Relaxed surfaces of GaZnCu6 (Fm-3m)

Miller indices refer to the conventional cell with roughly a = 7.3 Å. A slab's termination, or an adsorbate's site, needn't be the most stable one. Unless it was free, the lattice is the bulk crystal's, which may come from another functional.

A (111) slab (12 Cu, 2 Ga and 2 Zn atoms), relaxed in RPBE with the first 8 atoms held:
16
Lattice="5.2799 0 0 -2.64 4.5725 0 0 0 20.6065" pbc="T T F"
Zn 2.64 1.524 5.664
Cu 0 1.516 5.849
Cu -1.327 3.815 5.849
Cu 1.327 3.815 5.849
Cu 1.32 0.762 7.976
Cu 3.96 0.762 7.976
Ga 0 3.048 7.976
Cu 2.64 3.048 7.976
Zn 0 0 10.131
Cu 2.64 0.01 10.113
Cu 1.328 2.281 10.113
Cu 3.952 2.281 10.113
Cu 0 1.534 12.256
Cu -1.311 3.805 12.256
Cu 1.311 3.805 12.256
Ga 2.64 1.524 12.445

A (111) slab with H added as an adsorbate (12 Cu, 2 Ga, 1 H and 2 Zn atoms), relaxed in RPBE with the first 8 atoms held:
17
Lattice="5.2799 0 0 -2.64 4.5725 0 0 0 20.6065" pbc="T T F"
Ga 2.64 1.524 5.65
Cu 0 1.532 5.837
Cu -1.313 3.806 5.837
Cu 1.313 3.806 5.837
Zn 0 0 7.976
Cu 2.64 0 7.976
Cu -1.32 2.286 7.976
Cu 1.32 2.286 7.976
Ga 0 3.048 10.104
Cu 1.319 0.761 10.201
Cu 3.961 0.761 10.201
Cu 2.64 3.049 10.201
Cu 0 1.521 12.364
Cu -1.321 3.81 12.364
Cu 1.321 3.81 12.364
Zn 2.64 1.523 12.451
H 0 3.047 13.252

A (111) slab with H added as an adsorbate (12 Cu, 2 Ga, 1 H and 2 Zn atoms), relaxed in RPBE with the first 8 atoms held:
17
Lattice="5.2799 0 0 -2.64 4.5725 0 0 0 20.6065" pbc="T T F"
Zn 2.64 1.524 5.664
Cu 0 1.516 5.849
Cu -1.327 3.815 5.849
Cu 1.327 3.815 5.849
Cu 1.32 0.762 7.976
Cu 3.96 0.762 7.976
Ga 0 3.048 7.976
Cu 2.64 3.048 7.976
Zn 0 0 10.137
Cu 2.64 0.007 10.16
Cu 1.326 2.283 10.16
Cu 3.954 2.283 10.16
Cu 0 1.535 12.347
Cu -1.311 3.805 12.347
Cu 1.311 3.805 12.347
Ga 2.64 1.524 12.393
H 0 0 13.192

A (111) slab with H added as an adsorbate (12 Cu, 2 Ga, 1 H and 2 Zn atoms), relaxed in RPBE with the first 8 atoms held:
17
Lattice="5.2799 0 0 -2.64 4.5725 0 0 0 20.6065" pbc="T T F"
Ga 2.64 1.524 5.65
Cu 0 1.532 5.837
Cu -1.313 3.806 5.837
Cu 1.313 3.806 5.837
Zn 0 0 7.976
Cu 2.64 0 7.976
Cu -1.32 2.286 7.976
Cu 1.32 2.286 7.976
Cu 1.313 0.758 10.119
Cu 3.967 0.758 10.119
Cu 2.64 3.056 10.119
Ga 0 3.049 10.278
Cu -0.001 1.504 12.356
Zn 2.639 1.525 12.36
Cu -1.339 3.821 12.356
Cu 1.337 3.821 12.356
H 5.279 0 13.276

A (111) slab with CH3 added as an adsorbate (1 C, 12 Cu, 2 Ga, 3 H and 2 Zn atoms), relaxed in RPBE with the first 8 atoms held:
20
Lattice="5.2799 0 0 -2.64 4.5725 0 0 0 20.6065" pbc="T T F"
Ga 2.64 1.524 5.65
Cu 0 1.532 5.837
Cu -1.313 3.806 5.837
Cu 1.313 3.806 5.837
Zn 0 0 7.976
Cu 2.64 0 7.976
Cu -1.32 2.286 7.976
Cu 1.32 2.286 7.976
Cu 2.64 3.047 10.143
Cu 1.299 0.78 10.16
Cu 3.981 0.78 10.16
Ga 0 3.018 10.169
Cu -1.329 3.819 12.233
Cu 1.329 3.819 12.233
Zn 2.64 1.52 12.349
Cu 0 1.512 12.61
C 0 1.541 14.632
H 0 0.512 15.01
H -0.894 2.065 14.994
H 0.894 2.065 14.994

A (111) slab with CH3 added as an adsorbate (1 C, 12 Cu, 2 Ga, 3 H and 2 Zn atoms), relaxed in RPBE with the first 8 atoms held:
20
Lattice="5.2799 0 0 -2.64 4.5725 0 0 0 20.6065" pbc="T T F"
Ga 2.64 1.524 5.65
Cu 0 1.532 5.837
Cu -1.313 3.806 5.837
Cu 1.313 3.806 5.837
Zn 0 0 7.976
Cu 2.64 0 7.976
Cu -1.32 2.286 7.976
Cu 1.32 2.286 7.976
Ga 0 3.048 10.095
Cu 1.309 0.755 10.187
Cu 3.972 0.755 10.188
Cu 2.64 3.061 10.187
Zn 2.64 1.523 12.304
Cu 0 1.556 12.344
Cu -1.291 3.793 12.343
Cu 1.292 3.793 12.344
C 0.001 3.046 14.148
H 0.001 2.028 14.572
H -0.882 3.556 14.569
H 0.883 3.556 14.572

A (111) slab with CH3 added as an adsorbate (1 C, 12 Cu, 2 Ga, 3 H and 2 Zn atoms), relaxed in RPBE with the first 8 atoms held:
20
Lattice="5.2799 0 0 -2.64 4.5725 0 0 0 20.6065" pbc="T T F"
Ga 2.64 1.524 5.65
Cu 0 1.532 5.837
Cu -1.313 3.806 5.837
Cu 1.313 3.806 5.837
Zn 0 0 7.976
Cu 2.64 0 7.976
Cu -1.32 2.286 7.976
Cu 1.32 2.286 7.976
Cu 1.307 0.754 10.105
Cu 3.973 0.754 10.105
Cu 2.64 3.064 10.105
Ga 0 3.048 10.323
Zn 2.64 1.524 12.232
Cu 0 1.477 12.365
Cu -1.361 3.834 12.365
Cu 1.361 3.834 12.365
C 0 0 14.17
H 0 1.021 14.587
H -1.756 4.062 14.587
H 1.756 4.062 14.587

A (111) slab (12 Cu, 2 Ga and 2 Zn atoms), relaxed in RPBE with the first 8 atoms held:
16
Lattice="5.2799 0 0 -2.64 4.5725 0 0 0 20.6065" pbc="T T F"
Ga 2.64 1.524 5.65
Cu 0 1.532 5.837
Cu -1.313 3.806 5.837
Cu 1.313 3.806 5.837
Zn 0 0 7.976
Cu 2.64 0 7.976
Cu -1.32 2.286 7.976
Cu 1.32 2.286 7.976
Cu 2.64 3.043 10.15
Cu 1.326 0.768 10.154
Cu 3.954 0.768 10.154
Ga 0 3.049 10.174
Cu 0 1.517 12.313
Cu -1.329 3.817 12.304
Cu 1.329 3.817 12.304
Zn 2.64 1.528 12.547
